Relaxed structures from a DFT study of interstitial H in amorphous In-Ga oxide (In:Ga = 1:5)

They can include metastable forms and reference structures, such as a clean host or a free molecule. Learned potentials proposed many of the starting structures, and made any amorphous part.

A periodic cell (Ga60HIn12O108, charge -1), relaxed in r2SCAN:
181
Lattice="13.0556 0 0 0 13.0556 0 0 0 13.0556" pbc="T T T"
In 7.899 7.755 0.013
O 1.561 11.539 0.049
O 7.894 1.017 0.216
O 11.276 9.066 0.215
O 9.315 11.785 0.218
O 11.627 5.054 0.303
O 9.531 6.465 0.42
Ga 11.325 7.024 0.357
Ga 0.363 4.59 0.588
In 1.929 7.621 0.618
O 0.18 2.706 0.751
O 2.078 5.431 0.932
Ga 4.644 9.141 0.902
O 5.866 3.372 0.98
O 4.636 0.63 1.054
Ga 4.211 2.429 1.123
Ga 5.579 5.173 1.202
O 9.141 3.752 1.336
O 8.54 9.272 1.299
O 3.881 10.827 1.329
O 7.1 6.155 1.41
O 6.53 11.927 1.392
O 12.174 11.171 1.558
O 10.22 0.763 1.67
O 1.01 9.242 1.712
Ga 1.957 10.848 1.727
Ga 8.734 5.48 1.815
O 3.519 8.066 1.911
Ga 12.188 9.318 1.913
In 8.437 12.337 2.123
O 11.642 7.468 2.18
Ga 4.862 12.198 2.158
O 0.06 0.566 2.312
O 3.089 3.145 2.336
Ga 0.129 2.432 2.631
O 4.536 5.596 2.642
O 5.918 8.624 2.573
Ga 11.544 12.643 2.566
O 0.385 4.378 2.665
Ga 2.66 5.01 2.711
In 9.399 2.338 2.864
Ga 7.641 9.139 2.911
Ga 4.666 7.371 3.164
O 2.193 11.862 3.224
O 10.065 11.756 3.306
O 8.038 0.879 3.525
O 11.447 2.637 3.55
O 9.399 5.919 3.46
O 1.663 6.599 3.554
Ga 10.557 7.427 3.669
O 7.761 10.835 3.682
O 7.67 3.76 3.758
O 11.526 9.45 3.806
O 4.903 11.864 3.947
Ga 0.973 0.07 3.964
O 9.122 8.615 3.954
O 1.384 1.917 4.052
Ga 0.23 5.611 4.066
O 4.845 2.054 4.247
Ga 3.11 2.633 4.328
H 12.334 9.596 4.356
Ga 9.856 10.302 4.389
In 1.376 8.62 4.511
O 12.27 12.632 4.477
O 2.868 4.475 4.554
Ga 6.198 3.112 4.752
Ga 8.623 4.928 4.823
O 11.772 6.507 4.765
Ga 6.315 10.999 4.826
Ga 3.309 11.509 4.935
O 4.274 7.172 4.954
O 3.222 9.66 5.009
Ga 11.688 3.369 5.204
Ga 7.994 0.542 5.303
O 6.256 9.305 5.387
O 9.892 3.767 5.506
O 0.128 4.357 5.529
O 5.559 4.625 5.64
O 1.969 12.658 5.569
Ga 3.864 5.499 5.764
Ga 4.603 8.782 5.862
O 9.704 0.696 6.017
O 7.452 2.214 6.033
O 6.973 12.264 6.002
Ga 11.232 12.649 5.968
O 10.335 11.001 6.067
O 8.024 5.801 6.275
O 2.701 2.594 6.469
Ga 11.844 7.268 6.505
O 10.319 8.348 6.471
O 0.437 8 6.578
O 4.31 11.611 6.605
Ga 9.638 2.429 6.79
O 11.545 2.364 6.756
Ga 1.404 3.872 6.816
O 2.365 5.397 7.036
Ga 6.383 5.46 7.161
Ga 1.327 12.336 7.23
O 5.174 1.32 7.33
O 12.616 12.923 7.273
Ga 5.748 12.621 7.412
O 4.671 6.279 7.474
Ga 10.329 9.94 7.623
O 11.077 6.137 7.715
In 9.052 7.024 7.738
O 4.562 9.026 7.69
O 1.897 10.707 7.809
Ga 3.459 1.685 7.862
Ga 6.933 2.147 7.865
Ga 12.565 1.627 8.072
O 6.21 3.85 8.191
Ga 3.752 10.644 8.244
O 7.311 0.388 8.407
O 2.023 0.559 8.438
O 8.823 2.646 8.392
O 0.628 3.107 8.379
O 6.995 6.827 8.378
In 0.824 8.983 8.354
Ga 3.116 6.162 8.556
O 9.056 9.023 8.63
O 11.856 9.605 8.622
O 10.098 11.782 8.744
Ga 5.644 7.987 8.772
O 2.377 7.755 8.957
O 5.096 11.804 8.954
O 11.475 1.078 9.413
O 9.258 5.696 9.449
Ga 11.21 5.787 9.53
Ga 8.61 12.69 9.462
O 4.031 2.306 9.559
Ga 5.032 3.886 9.611
O 0.176 5.743 9.611
O 3.512 4.883 9.844
O 6.413 9.267 9.905
Ga 11.508 12.261 9.888
Ga 0.251 3.873 10.147
O 11.422 3.999 10.128
Ga 8.229 9.552 10.134
O 3.423 10.154 10.095
Ga 1.382 0.438 10.241
In 10.021 2.486 10.173
O 4.588 7.375 10.19
O 0.261 12.06 10.277
Ga 11.68 9.058 10.426
Ga 5.924 11.016 10.361
O 7.766 11.349 10.374
Ga 7.922 5.21 10.549
O 0.496 8.785 10.54
Ga 3.005 8.395 10.659
O 6.396 4.082 10.827
O 11.356 7.256 10.778
O 9.207 0.687 10.86
O 0.571 1.975 10.901
Ga 0.4 6.906 11.054
O 2.926 0.115 11.168
O 11.185 10.71 11.151
Ga 4.067 1.526 11.253
O 7.245 6.653 11.405
O 5.84 1.249 11.613
O 8.822 3.899 11.627
O 2.254 6.896 11.569
Ga 5.488 7.05 11.716
O 8.96 9.009 11.684
O 0.912 4.456 11.79
In 2.945 4.867 11.964
In 3.263 11.205 11.955
O 5.343 11.597 11.979
O 11.719 0.086 12.319
O 10.759 2.338 12.33
Ga 12.554 1.731 12.424
In 7.104 2.778 12.412
O 3.579 2.855 12.441
O 3.228 9.095 12.501
In 12.665 11.317 12.546
O 4.698 5.763 12.74
Ga 9.799 0.501 12.758
O 5.904 8.484 12.813
Ga 10.24 4.004 12.895
O 0.054 7.057 12.899
Ga 6.245 13.016 12.936
Ga 9.717 10.057 13.005

A periodic cell (Ga60HIn12O108, charge -1), relaxed in HSE06:
181
Lattice="13.0556 0 0 0 13.0556 0 0 0 13.0556" pbc="T T T"
In 7.891 7.741 0.02
O 1.561 11.528 0.024
O 7.887 1.019 0.191
O 9.314 11.777 0.238
O 11.636 5.06 0.284
O 11.245 9.065 0.252
O 9.535 6.473 0.443
Ga 11.328 7.026 0.381
Ga 0.362 4.571 0.589
In 1.917 7.619 0.604
O 0.171 2.696 0.756
O 2.057 5.435 0.93
Ga 4.626 9.136 0.886
O 5.861 3.372 0.96
O 4.627 0.634 1.06
Ga 4.207 2.432 1.112
Ga 5.576 5.17 1.191
O 8.507 9.251 1.313
O 3.882 10.823 1.325
O 9.185 3.761 1.373
O 7.106 6.129 1.397
O 6.526 11.956 1.395
O 12.184 11.171 1.558
O 10.207 0.756 1.672
O 1.008 9.248 1.658
Ga 1.957 10.847 1.705
Ga 8.74 5.481 1.83
O 3.512 8.057 1.891
Ga 12.199 9.317 1.913
In 8.43 12.338 2.132
O 11.654 7.462 2.194
Ga 4.854 12.196 2.152
O 0.043 0.567 2.319
O 3.102 3.161 2.33
Ga 0.122 2.428 2.638
O 4.532 5.605 2.623
O 5.916 8.607 2.581
Ga 11.537 12.635 2.563
O 0.358 4.367 2.665
Ga 2.664 5.023 2.71
In 9.414 2.329 2.867
Ga 7.626 9.139 2.934
Ga 4.653 7.373 3.156
O 2.18 11.849 3.209
O 10.059 11.742 3.295
O 8.068 0.879 3.536
O 9.383 5.937 3.477
O 1.669 6.571 3.55
O 11.441 2.629 3.566
Ga 10.559 7.429 3.673
O 7.743 10.844 3.671
O 7.683 3.756 3.777
O 11.528 9.451 3.796
O 4.889 11.867 3.94
Ga 0.97 0.058 3.953
O 1.404 1.899 4.028
O 9.129 8.629 3.954
Ga 0.229 5.605 4.062
O 4.849 2.068 4.255
Ga 3.115 2.638 4.309
H 12.337 9.571 4.341
Ga 9.874 10.302 4.388
In 1.367 8.63 4.519
O 12.261 12.634 4.474
O 2.886 4.471 4.552
Ga 6.204 3.119 4.758
Ga 8.629 4.927 4.838
O 11.774 6.505 4.767
Ga 6.308 11.018 4.821
O 4.286 7.171 4.948
Ga 3.305 11.499 4.934
O 3.231 9.656 5.021
Ga 11.686 3.369 5.212
Ga 8.001 0.549 5.313
O 6.256 9.326 5.38
O 9.897 3.77 5.524
O 0.131 4.347 5.525
O 5.57 4.63 5.643
O 1.954 12.629 5.557
Ga 3.874 5.498 5.761
Ga 4.615 8.778 5.855
O 9.708 0.694 6.029
O 7.452 2.213 6.04
O 6.962 12.281 5.995
Ga 11.236 12.649 5.968
O 10.342 10.999 6.067
O 8.033 5.797 6.289
O 2.689 2.586 6.475
Ga 11.835 7.257 6.511
O 10.315 8.341 6.485
O 0.426 7.968 6.614
O 4.305 11.623 6.606
Ga 9.645 2.427 6.799
O 11.545 2.36 6.755
Ga 1.405 3.868 6.818
O 2.381 5.379 7.041
Ga 6.387 5.466 7.163
Ga 1.333 12.338 7.229
O 12.624 12.931 7.266
O 5.175 1.322 7.358
Ga 5.745 12.627 7.412
O 4.675 6.272 7.464
Ga 10.338 9.932 7.619
O 11.058 6.137 7.72
O 4.574 9.026 7.683
In 9.048 7.025 7.752
O 1.901 10.709 7.807
Ga 3.457 1.694 7.865
Ga 6.939 2.148 7.868
Ga 12.559 1.628 8.073
O 6.218 3.852 8.193
Ga 3.758 10.64 8.234
In 0.841 8.983 8.341
O 7.316 0.39 8.407
O 2.027 0.559 8.436
O 8.834 2.633 8.4
O 0.619 3.106 8.381
O 6.992 6.854 8.355
Ga 3.132 6.161 8.548
O 11.879 9.641 8.603
O 9.084 9.021 8.654
O 10.097 11.782 8.749
Ga 5.654 8.01 8.78
O 5.11 11.786 8.944
O 2.385 7.746 8.952
O 11.473 1.07 9.409
O 9.249 5.703 9.463
Ga 11.202 5.789 9.53
Ga 8.616 12.695 9.461
O 4.021 2.325 9.561
Ga 5.043 3.889 9.612
O 0.159 5.732 9.63
O 3.543 4.907 9.855
O 6.428 9.283 9.906
Ga 11.519 12.245 9.868
O 11.409 3.995 10.121
Ga 8.243 9.561 10.145
O 3.41 10.155 10.084
Ga 1.381 0.445 10.236
In 10.032 2.474 10.179
Ga 0.235 3.871 10.153
O 4.598 7.398 10.193
O 0.261 12.077 10.27
Ga 11.701 9.073 10.394
Ga 5.939 11.028 10.36
O 7.775 11.355 10.371
O 0.509 8.781 10.505
Ga 7.936 5.202 10.578
Ga 3.003 8.395 10.649
O 11.357 7.284 10.735
O 6.415 4.066 10.819
O 9.214 0.688 10.86
O 0.555 1.97 10.9
Ga 0.391 6.922 11.041
O 11.222 10.707 11.145
O 2.921 0.123 11.164
Ga 4.054 1.538 11.25
O 7.239 6.641 11.418
O 5.82 1.256 11.62
O 2.245 6.902 11.569
O 8.82 3.896 11.658
Ga 5.483 7.044 11.717
O 8.933 9.022 11.71
O 0.92 4.433 11.792
In 3.257 11.205 11.927
In 2.935 4.875 11.959
O 5.334 11.606 11.968
O 11.714 0.09 12.341
O 10.76 2.339 12.33
Ga 12.548 1.729 12.425
In 7.094 2.771 12.402
O 3.57 2.863 12.438
O 3.229 9.102 12.486
In 12.656 11.335 12.556
O 4.694 5.748 12.727
Ga 9.791 0.49 12.76
O 5.897 8.461 12.827
Ga 10.247 3.997 12.91
O 0.039 7.088 12.876
Ga 6.229 13.025 12.938
Ga 9.686 10.04 13.05

A periodic cell (Ga60HIn12O108, charge -1), relaxed in r2SCAN:
181
Lattice="13.0556 0 0 0 13.0556 0 0 0 13.0556" pbc="T T T"
O 0.112 6.923 0.051
O 11.527 5.081 0.212
In 7.778 7.778 0.172
O 9.337 11.734 0.25
O 11.383 9.157 0.303
Ga 11.324 7.059 0.365
Ga 0.298 4.727 0.631
O 9.53 6.653 0.612
O 0.056 2.804 0.764
In 2.022 7.599 0.792
Ga 4.479 9.26 0.791
O 7.173 5.797 0.948
O 4.568 0.649 0.97
O 5.785 3.342 0.987
O 2.14 5.45 1.041
Ga 4.144 2.421 1.115
Ga 5.519 5.163 1.173
O 3.831 10.941 1.264
O 9.192 3.669 1.367
O 8.554 9.351 1.357
O 6.552 12.078 1.391
O 12.58 11.186 1.612
O 10.172 0.648 1.745
Ga 1.636 11.048 1.723
Ga 8.723 5.408 1.756
O 3.793 8.136 2.048
O 1.158 9.2 1.993
Ga 12.266 9.324 2.002
Ga 4.839 12.265 2.096
O 11.705 7.456 2.203
In 8.479 12.072 2.219
O -0.001 0.66 2.299
O 3.085 3.153 2.377
Ga 11.574 12.595 2.535
Ga 0.01 2.52 2.631
O 0.232 4.447 2.641
Ga 2.836 5.026 2.725
O 4.635 5.632 2.689
O 6.684 7.782 2.788
In 9.348 2.244 2.907
Ga 7.926 9.044 3.072
O 10.256 11.353 3.137
O 2.085 12.026 3.182
Ga 4.982 7.446 3.329
O 9.253 5.855 3.447
O 1.496 6.735 3.543
O 8.126 0.684 3.596
O 11.357 2.696 3.586
Ga 10.549 7.186 3.564
O 7.581 10.734 3.677
O 7.601 3.662 3.811
O 12.257 9.452 3.895
O 4.785 11.987 3.895
Ga 0.879 0.203 3.98
O 9.528 8.659 3.97
O 1.272 2.038 4.076
Ga 0.234 5.567 4.097
O 4.739 2.065 4.341
In 1.153 8.639 4.274
Ga 3.017 2.676 4.378
O 2.771 4.55 4.549
Ga 10.616 10.111 4.456
O 12.166 12.749 4.455
Ga 6.1 10.932 4.737
Ga 6.12 3.085 4.832
O 11.65 6.309 4.763
Ga 3.188 11.616 4.846
Ga 8.527 4.874 4.853
O 4.096 7.133 4.921
O 5.474 9.277 4.931
O 2.707 9.828 4.891
Ga 11.617 3.434 5.237
Ga 7.941 0.421 5.377
O 9.812 3.757 5.584
O 0.107 4.361 5.577
O 1.904 12.783 5.553
O 5.49 4.635 5.695
Ga 3.8 5.54 5.805
Ga 3.987 8.754 5.92
O 6.86 12.124 5.978
Ga 11.259 12.691 6.04
O 9.645 0.602 6.133
O 7.401 2.127 6.059
O 10.672 10.927 6.109
O 0.25 8.03 6.154
O 7.991 5.808 6.298
Ga 11.707 7.214 6.433
O 2.672 2.661 6.501
O 10.257 8.355 6.524
O 4.162 11.641 6.573
O 11.511 2.346 6.731
H 2.62 8.234 6.715
Ga 9.605 2.37 6.826
Ga 1.375 3.932 6.892
O 2.348 5.447 7.105
Ga 6.352 5.483 7.196
Ga 1.359 12.397 7.234
O 12.666 12.999 7.252
O 5.146 1.302 7.37
Ga 5.656 12.581 7.358
O 4.654 6.341 7.54
O 4.688 9.181 7.672
Ga 10.471 9.918 7.715
O 11.094 6.153 7.777
In 9.036 7.031 7.813
Ga 3.44 1.735 7.889
Ga 6.9 2.105 7.897
In 1.017 8.877 7.853
O 1.873 10.772 7.862
Ga 12.606 1.68 8.034
O 6.205 3.839 8.202
Ga 3.728 10.665 8.298
O 7.321 0.321 8.36
O 8.794 2.595 8.441
O 0.603 3.169 8.43
O 6.979 6.856 8.399
O 1.995 0.621 8.466
O 12.096 9.368 8.535
Ga 3.121 6.233 8.642
O 10.19 11.717 8.644
Ga 5.591 8.013 8.768
O 9.217 8.989 8.775
O 5.083 11.817 8.95
O 2.143 7.707 9.084
Ga 8.64 12.56 9.333
O 11.516 1.17 9.361
O 4.027 2.356 9.569
Ga 5.038 3.929 9.63
O 9.277 5.779 9.553
Ga 11.225 5.824 9.619
O 0.152 5.75 9.723
O 3.511 4.912 9.877
O 6.428 9.239 9.936
Ga 11.338 12.418 10.023
In 10.026 2.435 10.184
Ga 0.206 3.878 10.242
O 11.379 4.012 10.211
O 4.457 7.476 10.18
Ga 8.253 9.464 10.22
O 3.381 10.19 10.151
Ga 1.325 0.454 10.267
Ga 5.959 11.002 10.325
O 7.804 11.296 10.334
O 0.137 12.137 10.312
Ga 11.902 9.069 10.367
Ga 7.917 5.309 10.647
O 9.586 0.348 10.731
Ga 2.735 8.501 10.73
O 6.384 4.173 10.855
O 11.451 7.307 10.891
O 0.546 1.995 10.971
O 0.609 8.861 10.956
O 2.904 0.153 11.146
O 11.157 10.641 11.077
Ga 0.411 6.894 11.207
Ga 4.041 1.563 11.257
O 7.198 6.801 11.381
O 5.82 1.314 11.596
O 8.813 3.902 11.637
O 2.258 6.898 11.683
Ga 5.418 7.135 11.684
O 8.908 8.953 11.805
O 0.904 4.494 11.868
O 5.397 11.628 11.939
In 2.935 4.886 11.986
In 3.302 11.293 11.989
O 10.719 2.229 12.311
O 3.513 2.874 12.446
In 7.059 2.862 12.434
In 12.687 11.19 12.416
O 11.764 0.017 12.482
Ga 12.558 1.684 12.503
O 3.093 9.13 12.57
O 4.657 5.826 12.731
Ga 9.823 0.424 12.803
Ga 6.307 0.001 12.874
Ga 10.245 3.897 12.887
O 5.828 8.54 12.874
O 7.969 1.049 13.032
Ga 9.733 10.001 13.047
O 1.541 11.559 13.018

A periodic cell (Ga60HIn12O108, charge -1), relaxed in HSE06:
181
Lattice="13.0556 0 0 0 13.0556 0 0 0 13.0556" pbc="T T T"
O 0.151 6.928 0.029
Ga 9.799 10.021 0.003
O 1.578 11.537 0.021
O 11.55 5.095 0.195
In 7.857 7.783 0.177
O 11.408 9.083 0.291
O 9.369 11.744 0.302
Ga 11.348 7.076 0.365
Ga 0.312 4.752 0.623
O 9.56 6.636 0.64
Ga 4.537 9.24 0.717
O 0.096 2.838 0.77
In 2.043 7.602 0.785
O 4.601 0.591 0.95
O 5.825 3.271 0.894
Ga 4.178 2.362 1.033
O 2.154 5.453 1.04
O 7.204 5.813 0.978
Ga 5.588 5.082 1.064
O 9.225 3.705 1.403
O 8.611 9.347 1.357
O 3.888 10.858 1.363
O 6.567 12.039 1.365
O 12.37 11.166 1.619
Ga 1.952 10.933 1.73
O 10.136 0.674 1.754
Ga 8.747 5.433 1.806
O 1.191 9.234 1.845
O 3.858 8.041 1.912
Ga 12.358 9.305 2.035
Ga 4.892 12.241 2.123
O 11.736 7.465 2.222
In 8.475 12.089 2.236
O 13.006 0.677 2.295
O 3.119 3.044 2.308
Ga 0.007 2.54 2.634
Ga 2.926 4.872 2.618
O 4.693 5.519 2.578
Ga 11.533 12.604 2.566
O 0.247 4.486 2.65
O 6.719 7.815 2.749
In 9.336 2.261 2.91
Ga 7.961 9.064 3.072
O 2.131 12.05 3.145
Ga 5.037 7.315 3.173
O 10.199 11.456 3.286
O 9.311 5.875 3.49
O 8.102 0.711 3.597
O 11.348 2.713 3.58
Ga 10.606 7.221 3.612
O 1.43 6.898 3.745
O 7.56 10.745 3.651
O 7.644 3.663 3.826
Ga 0.886 0.185 3.923
O 4.818 12 3.919
O 1.295 2.02 4.032
O 9.569 8.695 3.97
O 12.315 9.46 3.959
Ga 0.257 5.611 4.109
O 4.755 2.059 4.328
Ga 3.029 2.639 4.378
O 2.8 4.531 4.446
Ga 10.656 10.138 4.483
O 12.19 12.752 4.463
In 1.12 8.651 4.731
Ga 6.146 3.065 4.816
O 4.286 7.071 4.804
O 2.78 9.845 4.809
Ga 6.127 10.939 4.769
Ga 3.202 11.63 4.843
Ga 8.554 4.885 4.872
O 11.721 6.439 4.857
O 5.577 9.298 5.061
Ga 11.612 3.418 5.236
Ga 7.95 0.423 5.374
O 0.099 4.34 5.542
O 1.877 12.758 5.528
O 9.825 3.77 5.619
O 5.501 4.592 5.663
Ga 3.826 5.536 5.705
Ga 4.026 8.68 5.83
O 6.862 12.149 6.004
Ga 11.261 12.693 6.027
O 9.649 0.608 6.126
O 7.407 2.119 6.066
O 10.669 10.939 6.154
O 7.982 5.812 6.301
H 2.641 8.016 6.4
O 2.65 2.632 6.461
Ga 11.695 7.306 6.544
O 0.193 8.236 6.572
O 10.196 8.382 6.571
O 4.122 11.681 6.592
O 11.511 2.333 6.729
Ga 9.607 2.366 6.836
Ga 1.353 3.9 6.851
O 2.341 5.404 6.994
Ga 6.336 5.475 7.158
Ga 1.336 12.375 7.207
O 12.651 12.991 7.26
O 5.13 1.302 7.37
O 4.638 6.296 7.444
Ga 5.635 12.587 7.37
O 4.609 9.126 7.657
O 11.053 6.21 7.832
In 8.987 7.054 7.821
Ga 10.335 9.958 7.753
O 1.811 10.73 7.826
Ga 3.416 1.718 7.858
Ga 6.894 2.104 7.893
Ga 12.592 1.668 8.035
O 6.206 3.836 8.181
Ga 3.686 10.632 8.225
O 7.277 0.338 8.415
O 1.96 0.617 8.443
O 0.592 3.169 8.408
O 6.935 6.848 8.383
In 0.777 9.01 8.425
O 8.805 2.569 8.455
Ga 3.095 6.205 8.495
Ga 5.604 8.05 8.743
O 9.007 9.048 8.722
O 10.117 11.733 8.736
O 11.81 9.431 8.756
O 5.036 11.788 8.934
O 2.283 7.735 8.998
O 11.519 1.164 9.378
Ga 8.591 12.598 9.403
O 3.99 2.38 9.529
O 9.246 5.768 9.533
Ga 5.021 3.945 9.583
O 0.121 5.781 9.715
Ga 11.18 5.836 9.65
O 3.507 4.949 9.809
O 6.38 9.277 9.945
O 3.302 10.159 10.078
Ga 11.311 12.421 10.076
Ga 1.271 0.48 10.243
In 10.046 2.441 10.192
Ga 0.197 3.904 10.215
O 11.377 4.022 10.194
O 4.559 7.445 10.196
Ga 8.191 9.511 10.252
Ga 5.909 11.032 10.325
O 7.74 11.343 10.409
O 0.111 12.145 10.356
Ga 7.919 5.275 10.639
Ga 11.687 9.05 10.578
Ga 2.948 8.397 10.672
O 0.502 8.773 10.662
O 9.579 0.382 10.769
O 6.378 4.149 10.813
O 0.53 2.03 10.959
O 11.374 7.25 11.013
O 2.856 0.163 11.11
Ga 4.019 1.553 11.191
Ga 0.42 6.893 11.188
O 11.148 10.704 11.263
O 7.277 6.777 11.404
O 5.786 1.252 11.542
O 8.802 3.889 11.638
O 2.273 6.925 11.665
Ga 5.514 7.1 11.69
O 0.926 4.516 11.838
O 8.953 8.993 11.786
In 2.946 4.896 11.924
In 3.209 11.271 11.862
O 5.296 11.593 11.945
O 10.711 2.283 12.324
In 7.056 2.786 12.327
O 3.532 2.87 12.389
O 11.755 0.107 12.487
Ga 12.546 1.764 12.5
O 3.162 9.152 12.497
In 12.674 11.33 12.576
O 4.697 5.77 12.659
Ga 9.806 0.441 12.83
Ga 10.228 3.941 12.907
O 5.906 8.517 12.852
Ga 6.254 13.022 12.865
O 7.931 1.017 12.997

A periodic cell (Ga60HIn12O108, charge -1), relaxed in r2SCAN:
181
Lattice="13.0556 0 0 0 13.0556 0 0 0 13.0556" pbc="T T T"
Ga 9.75 9.999 0.006
O 7.898 1.022 0.161
O 11.655 5.074 0.242
In 7.861 7.721 0.195
O 9.332 11.763 0.222
Ga 0.384 4.613 0.566
In 1.901 7.681 0.611
O 9.523 6.465 0.71
Ga 11.351 6.949 0.739
O 0.251 2.753 0.757
O 2.055 5.531 0.927
O 11.034 8.886 0.864
O 4.571 0.665 1.044
O 5.829 3.382 1.003
Ga 4.564 9.214 1.009
Ga 4.157 2.46 1.13
Ga 5.558 5.18 1.221
O 8.362 9.375 1.35
O 3.825 10.908 1.274
O 6.506 12.005 1.418
O 9.177 3.772 1.458
O 7.072 6.13 1.616
O 12.531 11.278 1.576
O 10.189 0.752 1.717
Ga 1.498 11.141 1.698
Ga 8.716 5.451 2.079
O 3.387 8.179 2.121
O 0.973 9.287 2.062
Ga 4.807 12.23 2.132
In 8.453 12.256 2.124
Ga 12.109 9.559 2.16
O 0.113 0.631 2.312
O 3.019 3.169 2.34
Ga 11.572 12.708 2.486
Ga 0.202 2.496 2.619
O 4.449 5.628 2.614
O 11.819 6.839 2.558
O 5.846 8.68 2.643
O 0.49 4.446 2.653
Ga 2.541 5.014 2.723
In 9.404 2.313 2.92
Ga 7.585 9.161 2.993
O 10.212 11.475 3.003
Ga 4.712 7.342 3.174
O 2.158 11.949 3.185
O 11.491 2.698 3.451
O 8.142 0.778 3.597
O 1.555 6.693 3.587
O 9.468 5.843 3.712
O 7.79 10.88 3.73
Ga 12.988 5.85 3.837
O 7.782 3.701 3.883
Ga 10.591 7.44 3.889
In 1.867 8.673 3.903
O 11.522 9.245 3.867
O 4.914 11.949 3.941
Ga 0.948 0.142 3.995
O 9.044 8.545 3.999
O 1.372 1.97 4.108
O 4.82 2.139 4.225
Ga 9.89 10.206 4.291
Ga 3.096 2.717 4.38
O 12.203 12.66 4.399
O 2.874 4.565 4.555
Ga 6.192 3.14 4.803
H 12.688 9.741 4.878
O 3.262 9.752 4.914
Ga 6.337 11.093 4.856
Ga 3.345 11.63 4.925
Ga 8.79 4.753 5.048
O 4.21 7.262 4.956
Ga 11.852 3.283 5.129
O 11.836 6.705 5.075
O 0.545 9.874 5.254
Ga 7.979 0.592 5.388
O 0.113 4.473 5.391
O 6.258 9.377 5.367
O 5.581 4.702 5.618
O 1.855 12.565 5.597
O 10.095 3.595 5.694
Ga 3.875 5.571 5.773
Ga 4.617 8.869 5.863
Ga 11.143 12.541 5.872
O 10.159 10.959 5.957
O 9.718 0.662 6.067
O 7.335 2.205 6.06
O 6.923 12.327 6.087
O 8.105 5.651 6.438
O 11.983 2.005 6.493
O 2.616 2.744 6.466
Ga 0.881 11.293 6.496
O 10.308 8.384 6.643
O 4.265 11.547 6.591
Ga 1.359 4.102 6.705
Ga 11.907 7.367 6.813
Ga 10.125 2.224 6.978
O 2.311 5.617 6.979
Ga 6.402 5.449 7.195
O 12.469 12.228 7.171
O 4.94 1.303 7.276
Ga 5.617 12.694 7.435
O 4.679 6.215 7.486
Ga 10.169 10.008 7.636
O 4.549 9.027 7.691
Ga 3.277 1.723 7.849
O 10.992 6.086 7.775
In 9.029 7.03 7.832
O 1.805 10.409 7.785
Ga 7.139 2.215 7.906
Ga 13.051 1.704 7.991
O 6.26 3.821 8.215
In 0.659 8.601 8.209
O 0.606 3.431 8.331
Ga 3.632 10.603 8.256
O 1.643 0.851 8.425
O 9.035 2.55 8.388
O 6.958 6.899 8.355
O 7.2 0.482 8.526
Ga 3.142 6.156 8.565
O 9.935 11.852 8.564
O 11.745 10.055 8.736
Ga 5.622 8.034 8.822
O 9.072 9.023 8.795
O 11.592 1.065 8.936
O 2.399 7.747 8.925
O 5.006 11.783 8.938
Ga 11.755 12.114 8.966
O 9.181 5.711 9.545
Ga 8.583 12.729 9.482
O 3.952 2.298 9.562
Ga 5.025 3.822 9.601
Ga 11.126 5.797 9.587
O 0.104 5.832 9.676
O 3.531 4.881 9.837
O 6.375 9.292 9.979
Ga 0.242 3.982 10.136
O 3.362 10.162 10.137
Ga 1.275 0.464 10.235
In 10.261 2.353 10.165
O 11.414 4.018 10.158
O 4.552 7.409 10.232
O 0.081 12.114 10.242
Ga 8.194 9.545 10.275
Ga 5.91 11.07 10.331
O 0.438 8.788 10.423
Ga 11.618 9.088 10.37
O 7.753 11.374 10.384
Ga 2.912 8.408 10.641
Ga 7.883 5.222 10.674
O 11.283 7.313 10.732
O 9.32 0.67 10.847
O 6.353 4.08 10.844
O 0.417 1.998 10.872
O 2.839 0.112 11.126
Ga 0.268 6.992 11.116
Ga 3.992 1.532 11.261
O 5.773 1.277 11.635
O 7.196 6.652 11.553
O 2.154 6.931 11.564
O 11.09 10.342 11.588
O 8.758 3.959 11.768
O 0.937 4.464 11.79
Ga 5.445 7.13 11.775
O 8.852 8.95 11.827
In 2.951 4.918 11.942
In 3.299 11.203 12.014
O 5.347 11.637 11.96
In 12.642 11.448 12.261
O 10.745 2.389 12.359
In 7.069 2.79 12.424
O 3.524 2.88 12.446
Ga 12.537 1.799 12.48
O 11.743 0.165 12.612
O 3.183 9.058 12.566
Ga 9.793 0.479 12.771
O 4.67 5.796 12.772
Ga 6.233 13.045 12.939
Ga 10.19 4.048 12.969
O 13.025 7.259 12.971
O 5.829 8.466 12.973
O 1.496 11.473 12.963
